Relaxed structures: amorphous Nd0.9Hf0.1O1.55 on GaN

The learned potential PET-MAD made the insulator by melting and quenching. DFT then relaxed each cell, the stacks only partly.

A cell of the glass alone (Hf4Nd34O59), relaxed in r2SCAN:
97
Lattice="11.578 0.4584 -0.3797 0.4584 11.7795 -0.4263 -0.3797 -0.4263 11.6609" pbc="T T T"
O 9.349 5.307 -0.07
Hf 3.393 5.575 -0.057
O 5.493 6.113 -0.036
O 5.808 9.086 0.019
O 2.387 0.655 0.102
O 3.041 7.614 0.146
Nd 3.465 10.062 0.11
O 10.984 7.718 0.336
O 1.424 5.246 0.463
O 8.737 9.702 0.539
Nd 0.066 0.243 0.56
O 6.757 0.393 0.771
Hf 6.799 10.406 1.18
O 6.49 3.502 1.28
Nd 11.324 4.322 1.283
Nd 8.884 7.264 1.268
O 5.003 11.167 1.626
O 9.988 0.519 1.884
Nd 4.981 7.582 1.89
Nd 1.383 7.241 1.969
Nd 7.919 1.9 2.094
O 3.646 5.563 2.067
O 1.707 11.621 2.186
O 3.228 8.895 2.34
Nd 3.111 1.289 2.353
O 9.849 3.239 2.592
O 6.739 9.038 2.719
Nd 9.892 10.4 2.706
O 7.691 5.963 2.824
O 1.228 2.695 2.978
O 7.765 11.696 3.042
Nd 5.708 4.46 3.15
O 0.167 5.517 3.306
O 9.534 8.077 3.31
O 0.389 8.871 3.48
Nd 11.284 1.635 3.649
O 3.929 2.99 3.923
Nd 2.278 10.126 3.989
O 7.408 3.155 4.116
Nd 5.823 10.867 4.148
O 5.325 6.789 4.161
O 3.412 0.105 4.321
Nd 2.182 4.525 4.267
Nd 9.26 4.724 4.301
O 10.374 11.786 4.472
Nd 7.591 7.739 4.553
O 2.203 6.843 4.894
Nd 11.409 7.819 4.891
O 3.938 9.243 5.405
O 10.164 2.895 5.533
Nd 7.983 1.478 5.613
Hf 4.047 7.145 5.598
O 1.149 0.298 5.756
O 6.672 9.519 5.841
Nd 3.136 1.616 5.904
O 7.925 5.872 5.899
O 10.853 5.688 5.989
O 9.401 8.376 6.097
O 5.603 0.789 6.195
O 4.14 5.126 6.227
O 1.612 3.428 6.261
Nd 11.662 11.698 6.401
Hf 11.354 3.909 6.928
O 0.845 8.992 7.056
Nd 8.392 10.133 7.132
Nd 6.362 4.839 7.192
O 7.429 2.795 7.398
O 4.918 7.558 7.404
O 8.969 0.404 7.536
Nd 4.751 9.842 7.465
Nd 9.13 6.743 7.74
O 3.333 1.637 8.234
Nd 3.097 4.207 8.252
O 9.834 4.394 8.32
O -0.07 1.467 8.361
Nd 5.704 1.588 8.434
O 6.477 11.039 8.408
O 5.3 3.832 8.979
O 0.919 3.952 8.976
O 7.116 6.072 8.984
O 11.081 7.367 9.049
O 8.55 8.903 8.99
Nd 9.364 2.134 9.065
Nd 1.615 8.002 9.056
O 3.629 9.158 9.414
O 3.072 6.098 9.493
Nd 5.154 7.209 9.791
O 10.089 11.469 9.912
Nd 1.657 1.796 10.048
O 7.328 1.809 10.229
Nd 10.968 5.39 10.169
Nd 7.883 11.244 10.18
Nd 10.255 9.003 10.511
O 3.101 3.406 10.676
O 11.09 2.504 10.927
O 0.86 9.39 10.852
Nd 6.708 4.062 10.951

A cell of the glass alone (Hf4Nd34O59), relaxed in r2SCAN:
97
Lattice="11.9584 -0.2797 0.0453 -0.2797 11.9451 -0.0512 0.0453 -0.0512 11.5771" pbc="T T T"
Nd 1.624 0.942 0.015
Nd 0.815 6.647 0.059
O 0.998 8.976 0.159
O 9.858 10.184 0.226
O 5.523 5.355 0.587
O 9.472 2.051 1.024
O 2.6 2.683 1.183
Nd 7.148 1.73 1.273
O 2.533 5.738 1.302
Nd 4.717 10.929 1.395
O 7.81 11.529 1.508
Nd 5.587 7.473 1.569
Nd 10.338 0.028 1.856
Nd 9.498 8.322 1.852
Nd 9.342 4.301 1.974
O 11.596 5.024 1.98
O 0.447 11.809 2.062
O 3.783 8.856 2.152
Nd 1.573 9.564 2.297
Nd 1.482 4.084 2.52
O 7.333 3.506 2.679
O 7.322 8.668 2.88
O 6.145 0.557 2.988
O 3.067 11.743 3.001
O 9.025 6.36 3.095
O 11.607 8.004 3.117
O 9.717 10.182 3.191
O 5.444 6.685 3.671
Nd 7.596 10.889 3.825
Hf 1.567 0.299 4
O 0.96 2.303 4.024
O 9.137 0.956 4.108
Nd 11.044 5.961 4.198
O 9.886 3.835 4.343
O 2.314 4.925 4.452
O 1.267 10.253 4.505
Nd 7.654 2.828 4.719
Nd 3.446 6.813 4.689
Nd 7.349 6.954 4.741
Nd 4.805 0.707 4.758
Nd 10.988 9.599 4.935
O 11.876 -0.15 5.399
Nd 10.921 1.927 5.373
O 2.704 0.805 5.665
O 9.854 7.517 5.728
O 6.056 11.335 5.709
O 5.251 2.736 5.751
Nd 2.545 3.157 5.893
O 7.538 4.886 5.85
O 8.839 10.331 6.137
O 11.589 5.178 6.384
O 4.753 6.309 6.463
O 2.24 7.656 6.485
O 9.028 2.283 6.87
O 7.1 8.164 7.03
Nd 9.476 4.617 7.14
O 0.708 2.202 7.181
Nd 4.804 9.957 7.199
Nd 5.733 4.534 7.312
Nd 0.126 7.495 7.299
Hf 9.019 8.678 7.313
Nd 0.949 11.827 7.375
Nd 8.16 0.075 7.454
O 11.184 9.401 7.47
O 3.144 4.207 7.739
O 3.134 11.167 8.11
Nd 3.187 6.491 8.356
O 9.838 7.005 8.483
O 6.06 11.158 8.601
O 7.838 4.902 8.804
O 4.258 8.51 8.91
Nd 1.112 3.46 9.084
O 8.608 9.371 9.161
O 1.106 7.776 9.309
O 10.708 4.398 9.385
O 5.303 5.776 9.389
Nd 6.443 7.932 9.435
O 8.814 0.545 9.565
O 0.66 11.113 9.641
Nd 4.774 0.809 9.755
O 2.842 2.134 9.972
Nd 2.479 9.671 9.969
O 2.057 5.271 10.145
Hf 9.445 5.9 10.127
Nd 11.038 9.17 10.091
Nd 9.822 2.39 10.342
O 5.792 2.979 10.46
Hf 6.688 4.779 10.623
O -0.004 2.155 10.652
O 7.698 6.709 10.902
Nd 7.681 10.78 10.863
O 8.614 4.263 11.307
O 3.238 11.39 11.309
O 6.11 0.261 11.437
Nd 3.666 4.145 11.402
O 10.499 7.019 11.394
O 6.002 9.169 11.45

A cell of the glass alone (Hf4Nd34O59), relaxed in r2SCAN:
97
Lattice="11.5027 -0.0476 -0.4155 -0.0476 11.8929 0.0845 -0.4155 0.0845 11.5893" pbc="T T T"
O 6.499 2.889 -0.141
O 1.308 2.178 -0.011
O 2.515 8.671 0.008
Nd 4.213 10.266 0.194
O 4.29 5.731 0.266
Nd 8.615 3.41 0.44
O 7.787 5.977 0.381
O 6.414 9.338 0.424
O 5.123 0.472 0.459
O 1.673 5.454 0.905
O 10.267 1.979 1.239
Nd 5.893 7.204 1.186
O 10.869 10.793 1.157
Nd 2.853 1.071 1.311
O 10.421 7.738 1.443
Nd 8.645 9.825 1.531
O 4.016 3.126 1.617
Nd 0.461 3.611 1.76
Nd 1.075 9.023 1.775
Hf 3.347 4.908 1.898
Nd 6.144 1.852 2.016
O 2.779 10.671 2.107
O 7.873 0.217 2.372
O 7.446 3.961 2.503
Nd 8.883 6.091 2.453
O 7.653 7.966 2.598
Nd 10.932 0.434 2.861
O 10.618 4.682 3.002
O 4.694 5.935 3.021
O 1.368 1.628 3.061
O 5.072 8.606 3.235
O 4.477 1.024 3.335
O 2.228 7.749 3.371
O 2.125 4.395 3.47
O 9.034 10.007 3.821
Nd 4.249 10.708 3.918
Nd 6.1 4.579 4.309
Nd 0.782 6.133 4.356
Hf 3.922 7.356 4.415
Nd 7.953 0.36 4.729
O 8.135 5.688 4.717
Nd 7.052 8.563 4.691
O 10.097 1.519 4.804
Nd 2.936 1.978 4.876
O 7.234 2.561 5.034
Nd 9.535 3.74 4.981
O 6.264 10.664 5.21
Hf 10.27 9.544 5.303
O 0.205 11.002 5.265
O 0.128 8.119 5.493
O 5.67 6.755 5.56
O 4.533 3.429 5.725
O 2.791 6.267 5.839
O 3.924 8.904 5.794
O 3.384 11.646 5.822
O -0.097 5.147 6.295
O 8.914 8.235 6.259
O 9.227 11.121 6.395
Nd 1.86 9.802 6.479
Nd 11.217 0.574 6.735
O 1.688 2.262 6.884
Nd 7.772 6.167 7.039
Nd 6.247 2.91 7.175
O 8.567 3.954 7.151
Nd 2.017 4.498 7.229
Nd 5.144 10.889 7.245
O 11.152 9.466 7.277
O 6.472 0.716 7.73
Nd 4.341 7.137 7.677
Nd -0.217 7.121 7.815
O 6.418 8.884 7.92
O 6.036 5.19 8.145
O 1.637 11.5 8.115
Nd 8.998 9.75 8.229
O 2.196 8.262 8.326
O 9.386 6.348 8.567
Nd 10.168 3.972 8.89
O 3.306 5.457 8.891
O -0.243 1.984 9.03
O 0.62 5.22 8.991
O 4.462 2.483 9.134
Nd 2.126 1.561 9.304
O 10.418 11.058 9.37
O 5.107 10.677 9.68
Nd 0.934 9.944 9.751
Hf 6.227 9.009 9.973
Nd 6.051 1.106 10.119
O 5.116 7.432 10.105
O 8.428 1.963 10.214
Nd 5.065 4.686 10.189
O -0.145 7.887 10.196
O 8.195 8.975 10.365
Nd 1.945 6.584 10.517
Nd 10.432 0.912 10.74
Nd 9.516 6.985 10.841
O 2.109 11.711 10.885
O 9.942 4.663 11.117

A cell of the glass alone (Hf4Nd34O59), relaxed in r2SCAN:
97
Lattice="11.819 0.2441 -0.815 0.2441 11.9491 0.3771 -0.815 0.3771 11.5651" pbc="T T T"
Nd 9.838 0.659 -0.428
O 11.556 5.315 0.093
O 2.843 4.066 0.422
O 5.599 4.077 0.536
O 7.76 5.988 0.547
O 4.878 0.7 0.604
Nd 6.866 8.297 0.599
O 8.126 1.815 0.989
O 5.403 10.005 1.031
O 11.362 10.902 1.139
Nd 0.518 8.733 1.224
O 1.91 1.791 1.283
Nd 9.904 6.411 1.318
O 2.625 10.568 1.311
O 10.857 1.737 1.5
Nd 4.221 2.505 1.694
Nd 3.312 5.905 1.818
O 8.141 9.462 2.136
Nd 0.436 3.454 2.28
O 11.17 8.038 2.254
Nd 6.86 11.682 2.322
O 10.16 4.24 2.438
Nd 6.621 5.197 2.43
O 5.433 7.267 2.387
O 2.199 7.759 2.475
Hf 9.21 2.162 2.643
Nd 1.362 11.997 2.845
Nd 3.913 9.339 2.89
Nd 10.31 10.093 3.188
O 1.78 4.966 3.376
O 8.361 6.445 3.411
O 5.63 1.3 3.524
O 7.797 3.457 3.501
O 4.692 4.208 3.483
O 8.89 12.231 3.722
O 5.928 10.243 4.009
O 1.416 2.022 4.052
O 3.078 11.13 4.205
Nd 7.264 8.333 4.257
Nd 1.057 7.009 4.495
Nd 9.516 4.893 4.628
O 10.201 2.506 4.683
O 0.148 11.632 4.918
Nd 2.886 3.602 4.957
O 2.946 8.412 5.117
O 9.05 9.406 5.145
Nd 6.449 2.889 5.252
O 11.257 6.257 5.363
Nd 4.915 11.778 5.439
Hf 0.166 1.454 5.545
O 0.031 8.856 5.453
O 6.218 7.24 6.032
O 2.515 5.528 6.125
Nd 1.714 10.298 6.093
Nd 8.545 11.488 6.111
O 4.402 2.108 6.223
O 7.965 4.512 6.411
Nd 4.022 7.11 6.495
O 1.299 2.845 6.57
Nd 10.828 8.489 6.589
O 7.687 1.609 6.723
O 0.679 0.327 7.151
O 3.564 11.236 7.211
O 6.586 10.989 7.295
Nd 0.853 4.863 7.671
O 9.921 10.669 7.695
Nd 2.746 1.365 7.933
Nd 7.244 6.206 7.862
O 9.102 7.597 8.021
Nd 9.143 3.116 8.098
O 0.94 9.421 8.095
O 11.148 4.296 8.409
O 3.457 7.863 8.521
Nd 6.441 0.763 8.618
Nd 4.68 9.926 8.776
O 0.527 6.785 8.986
O 2.375 3.597 9.129
O 5.6 5.144 9.18
O 10.532 1.532 9.413
O 8.559 5.019 9.394
Nd 8.563 9.471 9.403
Nd 10.477 6.362 9.547
Nd 0.113 11.265 9.474
O 7.65 2.397 9.666
Hf 1.765 8.323 9.701
O 4.595 12.099 9.785
O 6.414 8.81 9.854
O 1.659 0.76 9.972
O 2.861 10.01 10.225
Nd 3.514 5.249 10.259
O 7.964 11.489 10.367
Nd 0.754 2.753 10.63
O 0.091 9.193 10.574
Nd 6.871 4.253 10.861
O 9.547 8.217 11.004
O 2.548 7.163 11.202
Hf 3.267 11.581 11.515

A cell of the glass alone (Hf4Nd34O59), relaxed in r2SCAN:
97
Lattice="11.4811 -0.3478 0.0226 -0.3478 11.633 0.1774 0.0226 0.1774 11.5627" pbc="T T T"
O 9.773 2.771 0.138
Nd 8.493 5.059 0.146
Nd 7.555 1.993 0.238
O 5.232 1.852 0.477
Nd 2.521 2.767 0.523
Nd 0.859 6.004 0.461
O 10.206 6.553 0.545
O 3.007 6.919 0.599
O 5.514 9.116 0.573
O -0.19 9.767 0.714
O 8.572 8.721 0.763
O 2.72 10.029 0.793
O 7.551 -0.17 0.893
O 6.671 5.977 1.068
Nd 9.458 10.964 1.207
Hf 1.239 11.239 1.548
Nd 4.826 11.283 1.576
O 3.884 4.085 1.874
O 3.007 0.942 1.995
O 0.954 4.035 2.013
Nd 6.718 7.994 2.131
Hf 10.219 8.002 2.053
O -0.003 0.808 2.161
O 8.003 3.51 2.151
O 0.464 7.452 2.538
Nd 10.366 2.742 2.612
Nd 2.751 8.284 2.658
Nd 5.794 3.146 2.89
O 5.859 0.927 3.231
O 9.795 9.655 3.153
O 8.909 6.979 3.339
O 4.168 10.056 3.426
O 1.425 10.421 3.367
Nd 2.469 4.017 3.731
O 4.825 7.632 3.693
O 7.024 9.611 3.974
Nd 3.577 0.257 4.206
O 9.735 1.287 4.21
O 2.287 6.238 4.205
O 5.378 4.916 4.534
Nd 11.053 11.079 4.534
O 10.156 4.229 4.633
Nd -0.013 6.61 4.731
Nd 7.622 0.562 4.877
O 3.943 2.5 4.902
Nd 7.942 5.127 4.894
O 0.992 2.351 4.951
Hf 5.335 9.243 4.957
O 7.015 2.902 5.08
Nd 8.763 8.539 5.213
O 11.168 8.476 5.309
Nd 4.028 6.523 5.65
O 9.151 10.623 5.899
O 5.29 11.06 5.876
Hf 5.288 3.536 6.117
O 6.416 7.821 6.117
Nd 10.492 2.471 6.206
O 3.628 8.784 6.254
O 2.017 11.417 6.345
O 9.229 6.414 6.363
O 3.58 4.492 6.847
Nd 2.256 2.183 6.902
O 1.062 6.66 6.854
O 8.595 1.333 6.961
Nd 1.229 8.961 6.988
O 6.671 4.83 7.078
O 5.385 2.115 7.54
Nd 3.932 10.874 7.73
O 0.874 3.817 7.885
O 0.028 1.159 7.972
Nd 9.207 11.058 8.113
Nd 10.558 5.69 8.155
Nd 7.589 2.958 8.313
Nd 6.913 6.976 8.278
O 9.757 3.568 8.354
O 10.975 9.368 8.465
O 2.978 0.93 8.713
Nd 2.298 5.258 8.824
O 7.888 9.097 8.95
O 2.39 9.615 8.963
O 8.824 6.418 9.57
O 4.918 6.959 9.582
Nd 0.863 11.264 9.619
O 7.275 1.163 9.751
Nd 4.839 1.768 9.758
O 0.597 6.829 9.756
Nd 11.199 2.408 9.868
O 4.821 10.893 9.895
O 3.728 3.833 10.184
Nd 9.884 8.407 10.315
O 6.883 4.067 10.434
O 9.534 11.029 10.46
Nd 6.958 10.446 10.608
O 1.134 4.264 10.699
Nd 3.712 8.813 10.682
O 1.235 1.112 11.226
Nd 4.933 5.437 11.397

A cell of the glass alone (Hf4Nd34O59), relaxed in r2SCAN:
97
Lattice="11.1596 0.1129 -0.1251 0.1129 12.2663 -0.0609 -0.1251 -0.0609 11.4875" pbc="T T T"
O 7.592 2.047 -0.018
O 6.316 5.028 0.181
Nd 9.795 0.937 0.294
O 0.676 5.468 0.438
Nd 4.262 3.786 0.585
O 7.958 11.462 0.584
O 8.742 8.693 0.985
O 8.989 5.875 1.309
O 2.314 11.083 1.305
O 4.601 7.615 1.366
Nd 6.166 0.668 1.452
O 2.504 2.094 1.512
Nd 6.908 7.123 1.463
O 0.631 8.258 1.478
Nd 7.786 3.872 1.633
Nd 4.238 9.885 1.601
O 9.824 2.71 1.89
Nd 0.731 3.71 1.895
Nd 2.455 6.702 1.909
O 10.491 11.955 2.127
O 5.684 2.785 2.198
O 3.28 4.553 2.536
O 5.811 11.107 2.772
Nd 10.17 7.143 2.865
Nd 8.35 10.377 2.935
Nd 0.998 10.478 3.227
O 6.769 5.245 3.265
O 2.948 8.92 3.252
O 0.845 5.682 3.384
O 7.657 8.086 3.381
Nd 10.156 1.452 3.827
O 10.304 9.304 3.801
O 8.004 0.318 3.938
Nd 2.886 1.697 3.878
O 0.874 2.755 4.064
Nd 4.913 4.162 4.101
O 3.117 11.872 4.677
O 5.27 1.902 4.919
O 9.708 6.351 5.022
Nd 7.359 6.634 5.037
O 0.17 11.817 5.01
Nd 5.692 11.871 5.081
O 7.553 10.297 5.322
O 3.393 6.272 5.423
Nd 3.666 8.668 5.39
Nd 1.465 4.849 5.534
O 3.063 3.235 5.673
Nd 10.286 8.604 5.947
O 9.281 2.043 5.971
Nd 9.065 12.002 6.056
O 5.944 4.837 6.18
O 5.646 7.71 6.171
O 1.561 9.211 6.243
Nd 7.082 2.646 6.424
Nd 1.833 11.524 6.655
O 4.693 10.424 6.818
O 8.437 7.572 6.998
O 6.903 0.454 7.071
Hf 4.621 6.099 7.138
O 0.487 6.864 7.157
Nd 7.004 9.323 7.293
Nd 9.719 5.637 7.434
O 9.44 10.179 7.445
O 10.998 0.219 7.632
O 0.413 4.019 7.759
Nd 3.665 2.67 7.925
O 8.521 3.671 8.008
O 3.225 4.98 8.077
O 3.576 7.854 8.058
Hf 1.639 8.137 8.161
Nd 10.356 2.313 8.322
O 2.963 0.411 8.505
O 5.866 2.749 8.551
O 5.793 6.289 8.791
O 1.155 10.019 8.761
Hf 10.451 11.139 8.943
Nd 4.334 10.831 9.159
O 6.722 10.612 9.32
O 9.026 0.395 9.452
Nd 6.767 0.778 9.52
Nd 7.086 4.665 9.567
O 9.075 5.903 9.582
Nd 1.523 4.786 9.867
O 1.085 7.394 9.923
O 2.953 2.955 10.151
O 9.75 9.551 10.171
Nd 4.434 7.298 10.413
O 0.13 2.329 10.71
O 3.424 9.429 10.721
O 0.311 11.729 10.725
O 4.816 0.172 11.001
Nd 2.073 0.939 11.013
O 6.371 8.47 11.046
Hf 7.88 9.772 10.956
Nd 10.14 7.094 11.124
O 3.182 5.644 11.292
Nd 1.145 9.63 11.262

A periodic stack with two interfaces, and hydrogen caps where the channel is cut (Ga120H18Hf4N120Nd36O71), relaxed in r2SCAN:
369
Lattice="9.5674 5.5237 0 -9.5674 5.5237 0 0 0 49.2771" pbc="T T T"
Ga 6.333 5.586 0.043
Ga 1.574 8.279 0.344
Ga -0.018 0.028 0.438
N 1.562 4.618 0.525
N 0.022 1.883 0.635
N -1.629 4.618 0.591
N 4.733 4.626 0.591
N -6.354 7.318 0.556
N -3.137 7.409 0.563
N -0.027 7.361 0.621
N 3.193 7.391 0.638
N -3.19 1.88 0.679
N -4.808 4.618 0.654
N 7.937 4.649 0.701
N 1.554 10.118 0.759
Ga -1.603 4.61 2.539
Ga 1.589 4.611 2.505
Ga 4.767 4.599 2.546
Ga -6.37 7.363 2.529
Ga -3.188 7.367 2.529
Ga -3.186 1.852 2.592
Ga 0.003 1.886 2.615
Ga -4.778 4.607 2.576
Ga 7.943 4.592 2.647
Ga -0.027 7.345 2.597
Ga 3.215 7.351 2.605
Ga -7.955 4.608 2.707
N 0 0 3.237
N -4.784 2.762 3.237
N -1.595 2.762 3.237
N 1.595 2.762 3.237
N 4.784 2.762 3.237
N -6.378 5.524 3.237
N -3.189 5.524 3.237
N 0 5.524 3.237
N 3.189 5.524 3.237
N 6.378 5.524 3.237
N -1.595 8.286 3.237
N 1.595 8.286 3.237
Ga 0 0 5.194
Ga -4.784 2.762 5.194
Ga -1.595 2.762 5.194
Ga 1.595 2.762 5.194
Ga 4.784 2.762 5.194
Ga -6.378 5.524 5.194
Ga -3.189 5.524 5.194
Ga 0 5.524 5.194
Ga 3.189 5.524 5.194
Ga 6.378 5.524 5.194
Ga -1.595 8.286 5.194
Ga 1.595 8.286 5.194
N -3.189 1.841 5.835
N 0 1.841 5.835
N 3.189 1.841 5.835
N -7.973 4.603 5.835
N -4.784 4.603 5.835
N -1.595 4.603 5.835
N 1.595 4.603 5.835
N 4.784 4.603 5.835
N 7.973 4.603 5.835
N -3.189 7.365 5.835
N 0 7.365 5.835
N 3.189 7.365 5.835
Ga -3.189 1.841 7.791
Ga 0 1.841 7.791
Ga 3.189 1.841 7.791
Ga -7.973 4.603 7.791
Ga -4.784 4.603 7.791
Ga -1.595 4.603 7.791
Ga 1.595 4.603 7.791
Ga 4.784 4.603 7.791
Ga 7.973 4.603 7.791
Ga -3.189 7.365 7.791
Ga 0 7.365 7.791
Ga 3.189 7.365 7.791
N 0 0 8.432
N -4.784 2.762 8.432
N -1.595 2.762 8.432
N 1.595 2.762 8.432
N 4.784 2.762 8.432
N -6.378 5.524 8.432
N -3.189 5.524 8.432
N 0 5.524 8.432
N 3.189 5.524 8.432
N 6.378 5.524 8.432
N -1.595 8.286 8.432
N 1.595 8.286 8.432
Ga 0 0 10.389
Ga -4.784 2.762 10.389
Ga -1.595 2.762 10.389
Ga 1.595 2.762 10.389
Ga 4.784 2.762 10.389
Ga -6.378 5.524 10.389
Ga -3.189 5.524 10.389
Ga 0 5.524 10.389
Ga 3.189 5.524 10.389
Ga 6.378 5.524 10.389
Ga -1.595 8.286 10.389
Ga 1.595 8.286 10.389
N -3.189 1.841 11.029
N 0 1.841 11.029
N 3.189 1.841 11.029
N -7.973 4.603 11.029
N -4.784 4.603 11.029
N -1.595 4.603 11.029
N 1.595 4.603 11.029
N 4.784 4.603 11.029
N 7.973 4.603 11.029
N -3.189 7.365 11.029
N 0 7.365 11.029
N 3.189 7.365 11.029
H -3.189 1.841 12.049
H 0 1.841 12.049
H 3.189 1.841 12.049
H -7.973 4.603 12.049
H -1.595 4.603 12.049
H 4.784 4.603 12.049
H -3.189 7.365 12.049
H 0 7.365 12.049
H 3.189 7.365 12.049
H -3.189 1.841 16.009
H 0 1.841 16.009
H 3.189 1.841 16.009
H -7.973 4.603 16.009
H -1.595 4.603 16.009
H 4.784 4.603 16.009
H -3.189 7.365 16.009
H 0 7.365 16.009
H 3.189 7.365 16.009
N -3.189 1.841 17.029
N 0 1.841 17.029
N 3.189 1.841 17.029
N -7.973 4.603 17.029
N -4.784 4.603 17.029
N -1.595 4.603 17.029
N 1.595 4.603 17.029
N 4.784 4.603 17.029
N 7.973 4.603 17.029
N -3.189 7.365 17.029
N 0 7.365 17.029
N 3.189 7.365 17.029
Ga 0 0 17.669
Ga -4.784 2.762 17.669
Ga -1.595 2.762 17.669
Ga 1.595 2.762 17.669
Ga 4.784 2.762 17.669
Ga -6.378 5.524 17.669
Ga -3.189 5.524 17.669
Ga 0 5.524 17.669
Ga 3.189 5.524 17.669
Ga 6.378 5.524 17.669
Ga -1.595 8.286 17.669
Ga 1.595 8.286 17.669
N 0 0 19.626
N -4.784 2.762 19.626
N -1.595 2.762 19.626
N 1.595 2.762 19.626
N 4.784 2.762 19.626
N -6.378 5.524 19.626
N -3.189 5.524 19.626
N 0 5.524 19.626
N 3.189 5.524 19.626
N 6.378 5.524 19.626
N -1.595 8.286 19.626
N 1.595 8.286 19.626
Ga -3.189 1.841 20.266
Ga 0 1.841 20.266
Ga 3.189 1.841 20.266
Ga -7.973 4.603 20.266
Ga -4.784 4.603 20.266
Ga -1.595 4.603 20.266
Ga 1.595 4.603 20.266
Ga 4.784 4.603 20.266
Ga 7.973 4.603 20.266
Ga -3.189 7.365 20.266
Ga 0 7.365 20.266
Ga 3.189 7.365 20.266
N -3.189 1.841 22.223
N 0 1.841 22.223
N 3.189 1.841 22.223
N -7.973 4.603 22.223
N -4.784 4.603 22.223
N -1.595 4.603 22.223
N 1.595 4.603 22.223
N 4.784 4.603 22.223
N 7.973 4.603 22.223
N -3.189 7.365 22.223
N 0 7.365 22.223
N 3.189 7.365 22.223
Ga 0 0 22.863
Ga -4.784 2.762 22.863
Ga -1.595 2.762 22.863
Ga 1.595 2.762 22.863
Ga 4.784 2.762 22.863
Ga -6.378 5.524 22.863
Ga -3.189 5.524 22.863
Ga 0 5.524 22.863
Ga 3.189 5.524 22.863
Ga 6.378 5.524 22.863
Ga -1.595 8.286 22.863
Ga 1.595 8.286 22.863
N 0 0 24.82
N -4.784 2.762 24.82
N -1.595 2.762 24.82
N 1.595 2.762 24.82
N 4.784 2.762 24.82
N -6.378 5.524 24.82
N -3.189 5.524 24.82
N 0 5.524 24.82
N 3.189 5.524 24.82
N 6.378 5.524 24.82
N -1.595 8.286 24.82
N 1.595 8.286 24.82
Ga 4.776 4.635 25.413
Ga -6.404 7.333 25.416
Ga -3.175 7.347 25.354
Ga -3.186 1.843 25.518
Ga 0.003 1.842 25.513
Ga -4.792 4.604 25.506
Ga -1.599 4.587 25.509
Ga 1.595 4.614 25.491
Ga 7.986 4.631 25.46
Ga 0.027 7.346 25.482
Ga 3.202 7.381 25.525
Ga 1.589 10.128 25.511
N -3.155 7.392 27.295
N -4.783 4.63 27.44
N 1.601 4.642 27.434
N 4.748 4.601 27.361
N -6.347 7.291 27.361
N 1.578 10.117 27.445
N -1.541 10.152 27.434
N 0.076 1.853 27.473
N -1.64 4.549 27.452
N 0.012 7.318 27.511
N 6.408 7.288 27.479
N 3.24 7.409 27.49
Ga -4.777 8.267 27.59
Ga -1.579 8.3 27.774
Ga 1.707 2.792 28.044
Ga 6.36 5.435 28.106
Ga -3.213 5.575 28.088
Ga 3.186 5.562 28.123
Ga -1.565 2.687 28.172
Ga -4.681 2.816 28.19
Ga -0.048 5.418 28.168
Ga -6.385 5.473 28.198
Ga -9.512 5.552 28.21
Ga 1.634 8.307 28.156
O 2.301 2.907 29.768
O 6.297 4.664 29.771
O -3.135 6.133 29.796
O 3.509 5.58 29.919
O -1.407 2.546 30.002
O -4.318 3.053 29.966
O -0.233 5.199 29.983
O -6.693 5.401 29.971
O 1.597 8.32 29.998
O 0.006 0.095 30.068
Nd 4.253 3.604 30.823
Nd -2.331 4.449 31.026
Nd 0.622 2.405 31.216
Hf -7.993 4.627 31.285
Nd 0.16 7.014 31.368
Nd 3.869 7.383 31.351
Nd 7.484 5.299 31.531
O -0.341 9.225 32.113
O 6.207 3.673 32.483
O -8.057 6.252 32.489
O 2.828 9.142 32.506
O -1.646 6.067 32.594
O 1.913 6.44 32.577
O 3.033 3.504 32.715
O 5.509 6.371 32.669
O -0.69 3.388 32.885
Nd -2.071 7.843 33.895
Nd 4.659 4.598 34.091
Nd 1.068 4.802 34.09
Nd -6.521 6.727 34.257
Nd 2.249 8.03 34.549
O 0.208 7.138 34.794
O -4.348 7.644 34.78
Nd -2.121 3.333 34.873
O 2.948 5.836 35.136
O 2.062 2.865 35.347
O -6.83 4.715 35.427
O -1.166 1.649 35.938
O -0.562 4.543 35.867
O -4.091 3.594 36.084
O -1.765 8.606 36.15
O 5.427 4.835 36.265
Nd 7.539 5.27 36.803
Nd 0.626 2.777 37.022
Hf -5.684 4.187 37.011
Nd -0.247 6.921 37.08
Nd -3.944 7.834 37.144
O 2.671 7.932 37.184
Nd 3.51 5.649 37.441
O -5.508 6.167 37.571
O 1.392 4.852 38.054
O -2.213 6.646 38.136
O 4.729 3.79 38.87
O 7.184 5.742 38.94
O 0.76 1.601 39.041
O -5.498 3.912 39.107
O 0.073 8.483 39.063
O 4.355 6.567 39.556
Nd 2.273 7.948 39.885
Nd -5.926 6.001 39.966
Hf 5.654 5.06 40.139
Nd -0.269 10.619 40.064
Nd 0.738 3.933 40.208
Nd -3.529 3.223 40.288
Nd -1.646 7.018 40.366
O -2.399 9.229 40.722
O -1.352 3.551 40.757
O -7.63 4.565 40.806
O -3.663 5.632 40.754
O 0.552 6.21 40.897
O 6.482 6.613 41.579
O 1.155 2.658 41.992
O 2.905 7.348 42.145
O 4.765 4.769 42.228
O -5.909 6.462 42.269
O 9.171 5.341 42.427
Nd -1.055 2.028 42.619
O -4.058 3.292 42.552
Hf 4.712 6.922 42.779
O -1.61 7.269 42.816
Nd -2.57 9.35 43.019
Nd -3.831 5.701 43.122
Nd 3.027 3.004 43.215
Nd -7.667 5.052 43.153
Nd 0.82 6.677 43.186
O 1.629 4.772 44.255
O 1.376 8.616 44.39
O -4.288 7.854 44.466
O 2.036 1.426 44.619
O -2.102 5.184 44.83
O 4.609 6.995 44.758
O -1.209 2.261 44.873
O -5.361 4.628 44.947
O 6.975 5.038 44.926
Nd -3.192 3.451 45.858
Nd 0.344 3.823 45.957
Nd 3.028 8.392 46.042
Nd 4.904 4.894 46.114
Nd -5.964 6.609 46.23
Nd -2.221 7.015 46.209
Nd 8.376 5.88 46.335
O 1.707 2.562 47.325
O -0.344 5.647 47.286
O 3.168 5.889 47.306
O -4.652 8.342 47.327
O -1.477 2.619 47.404
O -3.475 5.556 47.367
O -1.192 8.78 47.41
O -4.697 2.815 47.453
O -6.873 4.894 47.52
O 6.474 5.658 47.515
Ga 1.642 2.753 49.135
Ga -0.063 5.535 49.096
Ga 3.145 5.573 49.098
Ga -4.758 2.793 49.24
Ga -1.618 2.777 49.213
Ga 4.814 2.781 49.164
Ga -6.426 5.423 49.237
Ga -3.24 5.534 49.196
Ga -1.545 8.395 49.164
